Relaxed surfaces of Zr9O2N4 (P-3c1)

Miller indices refer to the conventional cell with roughly a = 5.7 Å, c = 15.7 Å. A slab's termination, or an adsorbate's site, needn't be the most stable one. Unless it was free, the lattice is the bulk crystal's, which may come from another functional.

A (11-23) slab with H added as an adsorbate (1 H, 32 N, 16 O and 72 Zr atoms), relaxed in RPBE with the first 63 atoms held:
121
Lattice="9.857 0 0 4.9285 17.9673 0 0 0 24.9612" pbc="T T F"
O 9.847 4.623 6.498
N 6.527 16.593 6.613
N 8.159 10.534 6.803
O 4.917 0.934 7.302
Zr 9.794 2.703 7.279
N 3.296 6.882 7.302
Zr 8.177 8.561 7.303
N 11.502 12.89 7.278
O 4.921 13.062 7.313
Zr 6.549 14.688 7.325
N 8.195 1.055 7.376
Zr 6.581 2.455 7.441
N 6.558 6.99 7.375
Zr 4.874 8.439 7.399
Zr 11.629 8.533 7.445
Zr 9.935 14.539 7.436
Zr 13.048 14.451 7.441
Zr 3.261 2.569 7.465
Zr 4.913 17.449 7.647
Zr 1.654 5.344 7.702
Zr 4.917 5.405 7.707
Zr 8.22 5.392 7.671
Zr 3.228 11.334 7.708
Zr 6.523 11.442 7.659
Zr 9.913 11.383 7.692
Zr 8.192 17.323 7.715
Zr 11.502 17.333 7.736
N 1.627 3.225 8.676
O 4.917 3.334 8.74
O 9.864 9.235 8.7
N 8.216 15.222 8.656
N 3.297 9.334 8.779
N 11.489 15.331 8.779
Zr 1.635 1.218 9.744
Zr 4.925 1.184 9.793
Zr 8.202 1.226 9.775
Zr 3.286 7.175 9.777
Zr 6.632 7.205 9.771
Zr 9.823 7.161 9.778
Zr 4.953 13.196 9.809
Zr 8.152 13.214 9.756
Zr 11.539 13.195 9.783
N 8.204 5.529 9.921
N 6.589 11.506 9.876
O 4.922 17.52 9.916
N 1.627 5.664 9.996
O 9.82 11.625 9.957
N 8.177 17.65 10.007
Zr 9.895 4.012 10.141
Zr 3.227 4.012 10.191
Zr 6.591 3.969 10.244
Zr 4.934 9.985 10.168
Zr 8.225 9.954 10.225
Zr 11.491 9.974 10.202
Zr 13.123 15.939 10.247
Zr 6.617 15.956 10.191
Zr 9.804 15.987 10.166
N 6.569 1.847 11.197
O 4.941 7.876 11.208
N 13.147 13.848 11.207
O 9.844 1.98 11.253
N 8.216 8.009 11.265
N 6.567 13.975 11.255
Zr 1.691 5.866 12.243
Zr 8.204 5.896 12.223
Zr 6.598 11.891 12.208
Zr 11.49 17.873 12.244
Zr 4.891 5.853 12.346
Zr 9.909 11.836 12.295
Zr 13.09 11.865 12.273
Zr 4.922 17.831 12.291
Zr 8.221 17.852 12.261
N 3.308 4.192 12.457
N 6.576 4.321 12.53
N 11.518 10.17 12.458
O 4.946 10.305 12.526
O 9.895 16.203 12.509
N 13.12 16.314 12.588
Zr 8.16 2.647 12.674
Zr 1.643 2.669 12.674
Zr 4.966 2.695 12.676
Zr 3.283 8.644 12.732
Zr 6.568 8.62 12.695
Zr 9.846 8.664 12.692
Zr 4.902 14.626 12.651
Zr 8.177 14.63 12.68
Zr 11.559 14.606 12.706
N 1.627 0.517 13.683
O 9.871 6.548 13.736
N 3.288 6.664 13.747
N 8.226 12.491 13.683
O 4.915 0.642 13.769
N 11.495 12.6 13.803
Zr 3.151 4.525 14.683
Zr 6.729 4.541 14.742
Zr 9.881 4.457 14.675
Zr 8.211 10.475 14.718
Zr 4.925 10.398 14.784
Zr 11.521 10.491 14.757
Zr 9.797 16.444 14.771
Zr 13.194 16.387 14.799
Zr 6.625 16.493 14.753
Zr 3.155 1.339 15.017
Zr 11.515 7.244 15.048
N 6.59 8.868 15.016
Zr 9.779 13.279 15.026
Zr 6.664 13.375 15.014
Zr 9.902 1.415 15.054
N 8.223 2.871 15.077
Zr 13.158 13.129 15.143
O 4.935 14.76 15.144
Zr 6.572 1.327 15.175
N 1.623 2.957 15.158
Zr 4.982 7.252 15.172
Zr 8.139 7.347 15.15
O 9.875 8.899 15.163
N 8.214 14.933 15.184
N 11.561 17.316 15.638
N 3.312 11.238 15.874
O 6.598 6.19 16.024
H 3.259 6.308 16.185

A (11-23) slab with H added as an adsorbate (1 H, 32 N, 16 O and 72 Zr atoms), relaxed in RPBE with the first 63 atoms held:
121
Lattice="9.857 0 0 4.9285 17.9673 0 0 0 24.9612" pbc="T T F"
O 9.847 4.623 6.498
N 6.527 16.593 6.613
N 8.159 10.534 6.803
O 4.917 0.934 7.302
Zr 9.794 2.703 7.279
N 3.296 6.882 7.302
Zr 8.177 8.561 7.303
N 11.502 12.89 7.278
O 4.921 13.062 7.313
Zr 6.549 14.688 7.325
N 8.195 1.055 7.376
Zr 6.581 2.455 7.441
N 6.558 6.99 7.375
Zr 4.874 8.439 7.399
Zr 11.629 8.533 7.445
Zr 9.935 14.539 7.436
Zr 13.048 14.451 7.441
Zr 3.261 2.569 7.465
Zr 4.913 17.449 7.647
Zr 1.654 5.344 7.702
Zr 4.917 5.405 7.707
Zr 8.22 5.392 7.671
Zr 3.228 11.334 7.708
Zr 6.523 11.442 7.659
Zr 9.913 11.383 7.692
Zr 8.192 17.323 7.715
Zr 11.502 17.333 7.736
N 1.627 3.225 8.676
O 4.917 3.334 8.74
O 9.864 9.235 8.7
N 8.216 15.222 8.656
N 3.297 9.334 8.779
N 11.489 15.331 8.779
Zr 1.635 1.218 9.744
Zr 4.925 1.184 9.793
Zr 8.202 1.226 9.775
Zr 3.286 7.175 9.777
Zr 6.632 7.205 9.771
Zr 9.823 7.161 9.778
Zr 4.953 13.196 9.809
Zr 8.152 13.214 9.756
Zr 11.539 13.195 9.783
N 8.204 5.529 9.921
N 6.589 11.506 9.876
O 4.922 17.52 9.916
N 1.627 5.664 9.996
O 9.82 11.625 9.957
N 8.177 17.65 10.007
Zr 9.895 4.012 10.141
Zr 3.227 4.012 10.191
Zr 6.591 3.969 10.244
Zr 4.934 9.985 10.168
Zr 8.225 9.954 10.225
Zr 11.491 9.974 10.202
Zr 13.123 15.939 10.247
Zr 6.617 15.956 10.191
Zr 9.804 15.987 10.166
N 6.569 1.847 11.197
O 4.941 7.876 11.208
N 13.147 13.848 11.207
O 9.844 1.98 11.253
N 8.216 8.009 11.265
N 6.567 13.975 11.255
Zr 1.686 5.871 12.25
Zr 8.204 5.894 12.224
Zr 6.602 11.891 12.204
Zr 11.49 17.874 12.247
Zr 9.912 11.836 12.294
Zr 13.091 11.866 12.266
Zr 4.92 17.83 12.288
Zr 8.22 17.85 12.26
N 3.304 4.199 12.44
Zr 4.893 5.861 12.358
N 6.573 4.323 12.528
N 11.524 10.166 12.459
O 4.949 10.306 12.528
O 9.896 16.202 12.51
N 13.118 16.315 12.586
Zr 8.158 2.649 12.675
Zr 1.639 2.665 12.671
Zr 4.969 2.691 12.671
Zr 3.287 8.638 12.729
Zr 6.572 8.62 12.696
Zr 9.848 8.658 12.696
Zr 4.902 14.625 12.652
Zr 8.177 14.629 12.679
Zr 11.56 14.606 12.705
N 1.621 0.513 13.678
O 9.857 6.538 13.733
N 8.227 12.492 13.68
O 4.911 0.643 13.766
N 3.285 6.645 13.811
N 11.499 12.601 13.8
Zr 3.161 4.465 14.644
Zr 6.72 4.548 14.743
Zr 9.882 4.457 14.685
Zr 8.224 10.484 14.716
Zr 4.941 10.419 14.774
Zr 11.522 10.502 14.752
Zr 9.795 16.441 14.77
Zr 13.195 16.389 14.796
Zr 6.623 16.489 14.75
Zr 3.148 1.321 15.017
N 6.588 8.877 15.017
Zr 9.778 13.28 15.027
Zr 6.662 13.371 15.012
Zr 9.894 1.411 15.051
N 8.219 2.872 15.078
Zr 11.532 7.274 15.058
Zr 8.136 7.359 15.145
Zr 13.156 13.138 15.145
O 4.933 14.763 15.147
Zr 6.562 1.334 15.174
N 1.611 2.945 15.156
Zr 4.974 7.286 15.206
O 9.872 8.913 15.166
N 8.212 14.932 15.181
N 11.562 17.322 15.627
N 3.319 11.238 15.86
O 6.592 6.199 16.026
H 3.278 7.254 16.379

A (11-23) slab with N added as an adsorbate (33 N, 16 O and 72 Zr atoms), relaxed in RPBE with the first 63 atoms held:
121
Lattice="9.857 0 0 4.9285 17.9673 0 0 0 24.9612" pbc="T T F"
O 9.847 4.623 6.498
N 6.527 16.593 6.613
N 8.159 10.534 6.803
O 4.917 0.934 7.302
Zr 9.794 2.703 7.279
N 3.296 6.882 7.302
Zr 8.177 8.561 7.303
N 11.502 12.89 7.278
O 4.921 13.062 7.313
Zr 6.549 14.688 7.325
N 8.195 1.055 7.376
Zr 6.581 2.455 7.441
N 6.558 6.99 7.375
Zr 4.874 8.439 7.399
Zr 11.629 8.533 7.445
Zr 9.935 14.539 7.436
Zr 13.048 14.451 7.441
Zr 3.261 2.569 7.465
Zr 4.913 17.449 7.647
Zr 1.654 5.344 7.702
Zr 4.917 5.405 7.707
Zr 8.22 5.392 7.671
Zr 3.228 11.334 7.708
Zr 6.523 11.442 7.659
Zr 9.913 11.383 7.692
Zr 8.192 17.323 7.715
Zr 11.502 17.333 7.736
N 1.627 3.225 8.676
O 4.917 3.334 8.74
O 9.864 9.235 8.7
N 8.216 15.222 8.656
N 3.297 9.334 8.779
N 11.489 15.331 8.779
Zr 1.635 1.218 9.744
Zr 4.925 1.184 9.793
Zr 8.202 1.226 9.775
Zr 3.286 7.175 9.777
Zr 6.632 7.205 9.771
Zr 9.823 7.161 9.778
Zr 4.953 13.196 9.809
Zr 8.152 13.214 9.756
Zr 11.539 13.195 9.783
N 8.204 5.529 9.921
N 6.589 11.506 9.876
O 4.922 17.52 9.916
N 1.627 5.664 9.996
O 9.82 11.625 9.957
N 8.177 17.65 10.007
Zr 9.895 4.012 10.141
Zr 3.227 4.012 10.191
Zr 6.591 3.969 10.244
Zr 4.934 9.985 10.168
Zr 8.225 9.954 10.225
Zr 11.491 9.974 10.202
Zr 13.123 15.939 10.247
Zr 6.617 15.956 10.191
Zr 9.804 15.987 10.166
N 6.569 1.847 11.197
O 4.941 7.876 11.208
N 13.147 13.848 11.207
O 9.844 1.98 11.253
N 8.216 8.009 11.265
N 6.567 13.975 11.255
Zr 8.193 5.887 12.221
Zr 6.595 11.89 12.21
Zr 8.206 17.833 12.247
Zr 11.486 17.856 12.217
Zr 1.708 5.842 12.277
Zr 4.892 5.852 12.336
Zr 9.914 11.838 12.294
Zr 13.101 11.869 12.269
Zr 4.914 17.842 12.291
N 3.318 4.188 12.491
N 11.54 10.176 12.452
O 4.942 10.308 12.539
O 9.897 16.161 12.487
N 6.577 4.327 12.563
Zr 4.906 14.633 12.649
N 13.126 16.318 12.583
Zr 8.163 2.637 12.693
Zr 1.66 2.67 12.688
Zr 4.987 2.677 12.693
Zr 3.295 8.649 12.715
Zr 6.587 8.639 12.681
Zr 9.863 8.678 12.663
Zr 8.178 14.63 12.677
Zr 11.565 14.606 12.704
N 1.638 0.501 13.703
O 4.91 0.515 13.691
O 9.859 6.525 13.727
N 8.23 12.501 13.68
N 3.289 6.648 13.81
N 11.506 12.605 13.804
Zr 8.222 10.508 14.723
Zr 11.528 10.514 14.747
Zr 6.614 16.482 14.75
Zr 3.345 4.5 14.787
Zr 6.519 4.464 14.82
Zr 9.866 4.455 14.751
Zr 4.947 10.405 14.808
Zr 13.192 16.392 14.799
Zr 9.807 16.461 14.768
Zr 3.234 1.411 14.987
Zr 11.512 7.303 14.987
Zr 8.212 7.433 15.029
Zr 9.786 13.296 15.023
Zr 6.671 13.379 15.022
Zr 6.554 1.382 15.147
Zr 9.937 1.429 15.064
N 4.922 2.812 15.083
N 8.213 2.875 15.094
N 1.648 2.988 15.145
N 6.605 8.833 15.074
Zr 13.173 13.141 15.143
O 4.944 14.771 15.149
Zr 5.009 7.191 15.187
O 9.874 8.941 15.172
N 8.215 14.937 15.187
N 11.564 17.314 15.616
N 3.329 11.239 15.863
O 4.92 5.381 16.06

A (11-23) slab (32 N, 16 O and 72 Zr atoms), relaxed in r2SCAN:
120
Lattice="9.7836 0 0 4.8918 17.8175 0 0 0 24.8886" pbc="T T F"
O 9.782 4.577 7.756
N 6.47 16.441 7.921
N 8.091 10.422 8.151
Zr 9.721 2.673 8.517
N 11.421 12.8 8.528
O 4.879 0.936 8.576
N 8.127 1.055 8.624
N 3.276 6.834 8.555
N 6.513 6.927 8.617
Zr 4.843 8.366 8.638
Zr 8.145 8.449 8.551
O 4.883 12.969 8.581
Zr 6.518 14.538 8.573
Zr 6.521 2.441 8.685
Zr 3.244 2.547 8.699
Zr 11.54 8.47 8.681
Zr 12.955 14.341 8.683
Zr 9.862 14.425 8.668
Zr 1.636 5.306 8.94
Zr 4.88 5.341 8.94
Zr 8.16 5.333 8.913
Zr 9.859 11.293 8.933
Zr 6.448 11.351 8.9
Zr 4.857 17.314 8.898
Zr 3.213 11.237 8.952
Zr 8.143 17.189 8.963
Zr 11.413 17.188 8.972
N 1.62 3.201 9.895
O 9.805 9.15 9.939
N 8.157 15.099 9.886
O 4.876 3.299 9.977
N 3.272 9.253 10.008
N 11.403 15.205 10.009
Zr 1.618 1.216 10.973
Zr 4.885 1.173 11.02
Zr 8.14 1.212 11.009
Zr 3.267 7.109 11.006
Zr 6.58 7.14 10.995
Zr 9.756 7.098 10.997
Zr 4.913 13.087 11.03
Zr 8.099 13.108 10.987
Zr 11.446 13.084 11.011
N 8.142 5.477 11.148
N 6.555 11.408 11.089
O 4.89 17.374 11.138
N 1.616 5.609 11.221
O 9.739 11.525 11.167
N 8.108 17.499 11.228
Zr 3.208 3.974 11.412
Zr 9.817 3.97 11.364
Zr 4.903 9.895 11.396
Zr 8.167 9.857 11.427
Zr 11.406 9.889 11.423
Zr 6.561 15.817 11.427
Zr 9.735 15.853 11.398
Zr 6.541 3.929 11.464
Zr 13.028 15.811 11.47
N 6.515 1.822 12.414
O 4.904 7.806 12.422
N 13.047 13.725 12.419
O 9.772 1.953 12.467
N 8.161 7.938 12.475
N 6.52 13.851 12.47
Zr 8.135 5.83 13.425
Zr 6.539 11.765 13.418
Zr 1.684 5.785 13.477
Zr 4.859 5.79 13.525
Zr 9.832 11.723 13.491
Zr 13.006 11.759 13.462
Zr 4.881 17.681 13.492
Zr 8.162 17.688 13.466
Zr 11.401 17.719 13.461
N 3.276 4.15 13.668
N 6.533 4.283 13.741
N 11.459 10.078 13.66
O 9.829 16.052 13.722
O 4.893 10.203 13.75
N 13.012 16.169 13.799
Zr 8.096 2.619 13.893
Zr 1.625 2.65 13.882
Zr 4.919 2.661 13.891
Zr 3.274 8.543 13.916
Zr 6.536 8.547 13.88
Zr 9.791 8.586 13.868
Zr 4.87 14.489 13.859
Zr 8.122 14.493 13.877
Zr 11.468 14.468 13.901
N 1.619 0.506 14.881
O 4.871 0.609 14.95
O 9.799 6.46 14.912
N 8.165 12.372 14.88
N 3.272 6.558 14.993
N 11.41 12.478 15.003
Zr 9.796 4.418 15.949
Zr 3.256 4.453 15.949
Zr 8.154 10.389 15.917
Zr 11.424 10.387 15.925
Zr 6.571 16.34 15.937
Zr 6.515 4.426 15.976
Zr 4.927 10.263 15.991
Zr 13.119 16.226 15.988
Zr 9.708 16.283 15.956
Zr 3.135 1.29 16.207
Zr 11.432 7.212 16.189
Zr 8.154 7.318 16.204
Zr 6.612 13.236 16.205
Zr 9.705 13.152 16.22
Zr 6.531 1.31 16.338
Zr 9.832 1.393 16.25
N 8.163 2.832 16.271
N 1.616 2.925 16.333
N 6.549 8.704 16.264
O 9.797 8.823 16.312
Zr 13.05 13.039 16.316
O 4.901 14.608 16.308
Zr 4.955 7.086 16.371
N 8.146 14.777 16.36
N 11.476 17.155 16.737
N 3.314 11.135 16.968
O 4.894 5.182 17.133

A (11-23) slab with H added as an adsorbate (1 H, 32 N, 16 O and 72 Zr atoms), relaxed in r2SCAN with the first 63 atoms held:
121
Lattice="9.7836 0 0 4.8918 17.8175 0 0 0 24.8886" pbc="T T F"
O 9.782 4.577 6.506
N 6.47 16.441 6.671
N 8.091 10.422 6.901
O 4.879 0.936 7.326
Zr 9.721 2.673 7.267
N 3.276 6.834 7.305
Zr 8.145 8.449 7.301
N 11.421 12.8 7.278
O 4.883 12.969 7.331
Zr 6.518 14.538 7.323
N 8.127 1.055 7.374
Zr 6.521 2.441 7.435
Zr 3.244 2.547 7.449
N 6.513 6.927 7.367
Zr 4.843 8.366 7.388
Zr 11.54 8.47 7.431
Zr 12.955 14.341 7.433
Zr 9.862 14.425 7.418
Zr 4.857 17.314 7.648
Zr 1.636 5.306 7.69
Zr 4.88 5.341 7.69
Zr 8.16 5.333 7.663
Zr 3.213 11.237 7.702
Zr 9.859 11.293 7.683
Zr 6.448 11.351 7.65
Zr 8.143 17.189 7.713
Zr 11.413 17.188 7.722
N 1.62 3.201 8.645
N 8.157 15.099 8.636
O 4.876 3.299 8.727
O 9.805 9.15 8.689
N 3.272 9.253 8.758
N 11.403 15.205 8.759
Zr 1.618 1.216 9.723
Zr 6.58 7.14 9.745
Zr 9.756 7.098 9.747
Zr 8.099 13.108 9.737
Zr 4.885 1.173 9.77
Zr 8.14 1.212 9.759
Zr 3.267 7.109 9.756
N 6.555 11.408 9.839
Zr 4.913 13.087 9.78
Zr 11.446 13.084 9.761
N 8.142 5.477 9.898
O 9.739 11.525 9.917
O 4.89 17.374 9.888
N 1.616 5.609 9.971
N 8.108 17.499 9.978
Zr 9.817 3.97 10.114
Zr 4.903 9.895 10.146
Zr 9.735 15.853 10.148
Zr 6.541 3.929 10.214
Zr 3.208 3.974 10.162
Zr 8.167 9.857 10.177
Zr 11.406 9.889 10.173
Zr 6.561 15.817 10.177
Zr 13.028 15.811 10.22
N 6.515 1.822 11.164
O 9.772 1.953 11.217
O 4.904 7.806 11.172
N 8.161 7.938 11.225
N 13.047 13.725 11.169
N 6.52 13.851 11.22
Zr 1.683 5.788 12.226
Zr 8.139 5.83 12.171
Zr 9.832 11.723 12.24
Zr 6.541 11.765 12.169
Zr 13.006 11.76 12.21
Zr 4.877 17.683 12.237
Zr 8.15 17.693 12.218
Zr 11.399 17.734 12.236
Zr 4.859 5.792 12.274
N 3.274 4.153 12.415
N 11.459 10.079 12.411
N 6.534 4.284 12.488
O 4.894 10.203 12.502
O 9.835 16.052 12.479
N 13.005 16.172 12.537
Zr 1.624 2.646 12.637
Zr 4.916 2.662 12.633
Zr 6.535 8.546 12.628
Zr 9.791 8.587 12.62
Zr 4.874 14.488 12.606
Zr 8.125 14.493 12.628
Zr 11.469 14.465 12.648
Zr 8.095 2.617 12.654
Zr 3.273 8.544 12.667
N 1.606 0.499 13.632
N 8.164 12.372 13.629
O 4.85 0.632 13.697
O 9.798 6.462 13.658
N 3.277 6.562 13.742
N 11.412 12.48 13.752
Zr 6.532 4.447 14.711
Zr 9.8 4.426 14.692
Zr 3.251 4.464 14.689
Zr 4.931 10.263 14.739
Zr 8.152 10.389 14.669
Zr 11.423 10.389 14.675
Zr 13.15 16.225 14.715
Zr 9.706 16.276 14.701
Zr 6.576 16.353 14.682
Zr 11.434 7.214 14.938
Zr 8.146 7.311 14.947
Zr 3.162 1.312 14.987
Zr 9.846 1.401 15.003
N 8.148 2.822 15.03
N 6.546 8.708 15.015
Zr 6.613 13.236 14.958
Zr 9.706 13.153 14.969
Zr 6.463 1.352 15.137
N 1.614 2.933 15.078
Zr 4.963 7.076 15.137
O 9.796 8.824 15.06
Zr 13.043 13.048 15.072
O 4.903 14.603 15.065
N 8.147 14.779 15.107
N 11.506 17.175 15.386
N 3.317 11.14 15.71
O 4.885 5.151 15.883
H 4.798 1.657 16.23

A (11-23) slab with H added as an adsorbate (1 H, 32 N, 16 O and 72 Zr atoms), relaxed in r2SCAN with the first 63 atoms held:
121
Lattice="9.7836 0 0 4.8918 17.8175 0 0 0 24.8886" pbc="T T F"
O 9.782 4.577 6.506
N 6.47 16.441 6.671
N 8.091 10.422 6.901
O 4.879 0.936 7.326
Zr 9.721 2.673 7.267
N 3.276 6.834 7.305
Zr 8.145 8.449 7.301
N 11.421 12.8 7.278
O 4.883 12.969 7.331
Zr 6.518 14.538 7.323
N 8.127 1.055 7.374
Zr 6.521 2.441 7.435
Zr 3.244 2.547 7.449
N 6.513 6.927 7.367
Zr 4.843 8.366 7.388
Zr 11.54 8.47 7.431
Zr 12.955 14.341 7.433
Zr 9.862 14.425 7.418
Zr 4.857 17.314 7.648
Zr 1.636 5.306 7.69
Zr 4.88 5.341 7.69
Zr 8.16 5.333 7.663
Zr 3.213 11.237 7.702
Zr 9.859 11.293 7.683
Zr 6.448 11.351 7.65
Zr 8.143 17.189 7.713
Zr 11.413 17.188 7.722
N 1.62 3.201 8.645
N 8.157 15.099 8.636
O 4.876 3.299 8.727
O 9.805 9.15 8.689
N 3.272 9.253 8.758
N 11.403 15.205 8.759
Zr 1.618 1.216 9.723
Zr 6.58 7.14 9.745
Zr 9.756 7.098 9.747
Zr 8.099 13.108 9.737
Zr 4.885 1.173 9.77
Zr 8.14 1.212 9.759
Zr 3.267 7.109 9.756
N 6.555 11.408 9.839
Zr 4.913 13.087 9.78
Zr 11.446 13.084 9.761
N 8.142 5.477 9.898
O 9.739 11.525 9.917
O 4.89 17.374 9.888
N 1.616 5.609 9.971
N 8.108 17.499 9.978
Zr 9.817 3.97 10.114
Zr 4.903 9.895 10.146
Zr 9.735 15.853 10.148
Zr 6.541 3.929 10.214
Zr 3.208 3.974 10.162
Zr 8.167 9.857 10.177
Zr 11.406 9.889 10.173
Zr 6.561 15.817 10.177
Zr 13.028 15.811 10.22
N 6.515 1.822 11.164
O 9.772 1.953 11.217
O 4.904 7.806 11.172
N 8.161 7.938 11.225
N 13.047 13.725 11.169
N 6.52 13.851 11.22
Zr 1.682 5.784 12.227
Zr 8.134 5.829 12.175
Zr 9.833 11.722 12.24
Zr 6.544 11.764 12.168
Zr 13.009 11.763 12.211
Zr 4.878 17.68 12.242
Zr 8.15 17.677 12.227
Zr 11.402 17.721 12.209
Zr 4.858 5.79 12.275
N 3.271 4.147 12.418
N 11.463 10.079 12.413
N 6.531 4.282 12.49
O 4.892 10.205 12.505
O 9.83 16.05 12.472
Zr 1.622 2.644 12.639
Zr 8.095 2.619 12.643
Zr 4.914 2.66 12.635
Zr 6.537 8.544 12.629
Zr 9.791 8.585 12.618
Zr 4.875 14.492 12.614
Zr 8.126 14.49 12.624
Zr 11.465 14.463 12.642
N 13.002 16.165 12.559
Zr 3.273 8.539 12.664
N 1.617 0.492 13.64
N 8.167 12.369 13.624
O 4.87 0.603 13.709
O 9.797 6.457 13.66
N 3.271 6.557 13.744
N 11.411 12.482 13.751
Zr 6.512 4.426 14.721
Zr 9.793 4.417 14.701
Zr 3.254 4.455 14.699
Zr 4.939 10.267 14.738
Zr 8.157 10.39 14.667
Zr 11.425 10.392 14.674
Zr 6.572 16.339 14.724
Zr 9.715 16.289 14.709
Zr 13.151 16.259 14.737
Zr 11.43 7.211 14.94
Zr 6.612 13.226 14.949
Zr 3.138 1.299 14.958
Zr 9.825 1.375 15.016
N 8.165 2.829 15.022
Zr 8.153 7.319 14.953
N 6.546 8.701 15.018
Zr 9.705 13.152 14.968
Zr 6.514 1.322 15.086
N 1.609 2.912 15.078
Zr 4.947 7.087 15.123
O 9.799 8.823 15.063
Zr 13.035 13.063 15.072
O 4.901 14.594 15.064
N 8.147 14.785 15.102
N 11.494 17.166 15.486
N 3.324 11.149 15.696
H 4.98 17.249 15.814
O 4.898 5.185 15.882

A (11-23) slab with H added as an adsorbate (1 H, 32 N, 16 O and 72 Zr atoms), relaxed in r2SCAN with the first 63 atoms held:
121
Lattice="9.7836 0 0 4.8918 17.8175 0 0 0 24.8886" pbc="T T F"
O 9.782 4.577 6.506
N 6.47 16.441 6.671
N 8.091 10.422 6.901
O 4.879 0.936 7.326
Zr 9.721 2.673 7.267
N 3.276 6.834 7.305
Zr 8.145 8.449 7.301
N 11.421 12.8 7.278
O 4.883 12.969 7.331
Zr 6.518 14.538 7.323
N 8.127 1.055 7.374
Zr 6.521 2.441 7.435
Zr 3.244 2.547 7.449
N 6.513 6.927 7.367
Zr 4.843 8.366 7.388
Zr 11.54 8.47 7.431
Zr 12.955 14.341 7.433
Zr 9.862 14.425 7.418
Zr 4.857 17.314 7.648
Zr 1.636 5.306 7.69
Zr 4.88 5.341 7.69
Zr 8.16 5.333 7.663
Zr 3.213 11.237 7.702
Zr 9.859 11.293 7.683
Zr 6.448 11.351 7.65
Zr 8.143 17.189 7.713
Zr 11.413 17.188 7.722
N 1.62 3.201 8.645
N 8.157 15.099 8.636
O 4.876 3.299 8.727
O 9.805 9.15 8.689
N 3.272 9.253 8.758
N 11.403 15.205 8.759
Zr 1.618 1.216 9.723
Zr 6.58 7.14 9.745
Zr 9.756 7.098 9.747
Zr 8.099 13.108 9.737
Zr 4.885 1.173 9.77
Zr 8.14 1.212 9.759
Zr 3.267 7.109 9.756
N 6.555 11.408 9.839
Zr 4.913 13.087 9.78
Zr 11.446 13.084 9.761
N 8.142 5.477 9.898
O 9.739 11.525 9.917
O 4.89 17.374 9.888
N 1.616 5.609 9.971
N 8.108 17.499 9.978
Zr 9.817 3.97 10.114
Zr 4.903 9.895 10.146
Zr 9.735 15.853 10.148
Zr 6.541 3.929 10.214
Zr 3.208 3.974 10.162
Zr 8.167 9.857 10.177
Zr 11.406 9.889 10.173
Zr 6.561 15.817 10.177
Zr 13.028 15.811 10.22
N 6.515 1.822 11.164
O 9.772 1.953 11.217
O 4.904 7.806 11.172
N 8.161 7.938 11.225
N 13.047 13.725 11.169
N 6.52 13.851 11.22
Zr 1.683 5.78 12.222
Zr 8.136 5.831 12.179
Zr 9.832 11.723 12.241
Zr 6.538 11.764 12.169
Zr 13.004 11.76 12.21
Zr 4.881 17.682 12.242
Zr 8.163 17.689 12.214
Zr 11.401 17.724 12.217
Zr 4.861 5.792 12.274
N 3.271 4.157 12.418
N 11.459 10.078 12.414
N 6.535 4.286 12.489
O 4.892 10.204 12.502
O 9.831 16.054 12.475
N 13.009 16.173 12.547
Zr 1.623 2.644 12.631
Zr 8.097 2.623 12.648
Zr 4.919 2.664 12.638
Zr 6.535 8.543 12.631
Zr 9.787 8.584 12.624
Zr 4.869 14.488 12.61
Zr 8.12 14.493 12.627
Zr 11.468 14.47 12.65
Zr 3.279 8.541 12.663
N 1.616 0.505 13.629
O 9.802 6.465 13.604
N 8.162 12.371 13.628
O 4.868 0.617 13.699
N 11.41 12.481 13.748
N 3.255 6.565 13.756
Zr 6.507 4.423 14.724
Zr 3.258 4.453 14.693
Zr 9.808 4.451 14.735
Zr 4.941 10.257 14.739
Zr 8.157 10.382 14.654
Zr 11.421 10.376 14.672
Zr 13.123 16.227 14.734
Zr 6.572 16.341 14.686
Zr 9.707 16.279 14.705
Zr 3.132 1.289 14.954
Zr 9.828 1.408 14.999
N 8.16 2.847 15.028
Zr 11.397 7.177 14.965
Zr 8.18 7.316 14.998
N 6.558 8.686 15.007
Zr 6.606 13.236 14.953
Zr 9.702 13.15 14.971
Zr 6.53 1.319 15.082
N 1.609 2.931 15.082
Zr 4.946 7.089 15.104
O 9.802 8.847 15.065
Zr 13.033 13.046 15.063
O 4.892 14.603 15.069
N 8.143 14.775 15.109
N 11.478 17.16 15.474
N 3.33 11.137 15.697
O 4.896 5.189 15.88
H 9.721 6.197 16.051
